Relaxed structures from a DFT study of the 180° domain wall on (11-20) in wurtzite ZnO

They can include metastable forms and reference structures, such as a clean host or a free molecule. Learned potentials proposed many of the starting structures, and made any amorphous part.

The unit cell (ZnO), relaxed in r2SCAN+rVV10:
{"group": "P6_3mc", "cell": {"a": 3.194, "c": 5.25}, "sites": [["O", "2b", "1/3", "2/3", 0.4371], ["Zn", "2b", "1/3", "2/3", 0.0629]]}

The unit cell (ZnO), relaxed in LDA:
{"group": "P6_3mc", "cell": {"a": 3.156, "c": 5.206}, "sites": [["O", "2b", "1/3", "2/3", 0.4366], ["Zn", "2b", "1/3", "2/3", 0.0634]]}

The unit cell (ZnO), relaxed in HSE06:
{"group": "P6_3mc", "cell": {"a": 3.217, "c": 5.27}, "sites": [["O", "2b", "1/3", "2/3", 0.4378], ["Zn", "2b", "1/3", "2/3", 0.0622]]}

The unit cell (ZnO), relaxed in r2SCAN:
{"group": "P6_3mc", "cell": {"a": 3.203, "c": 5.265}, "sites": [["O", "2b", "1/3", "2/3", 0.4372], ["Zn", "2b", "1/3", "2/3", 0.0628]]}

The unit cell (ZnO), relaxed in PBEsol:
{"group": "P6_3mc", "cell": {"a": 3.197, "c": 5.265}, "sites": [["O", "2b", "1/3", "2/3", 0.4369], ["Zn", "2b", "1/3", "2/3", 0.0631]]}
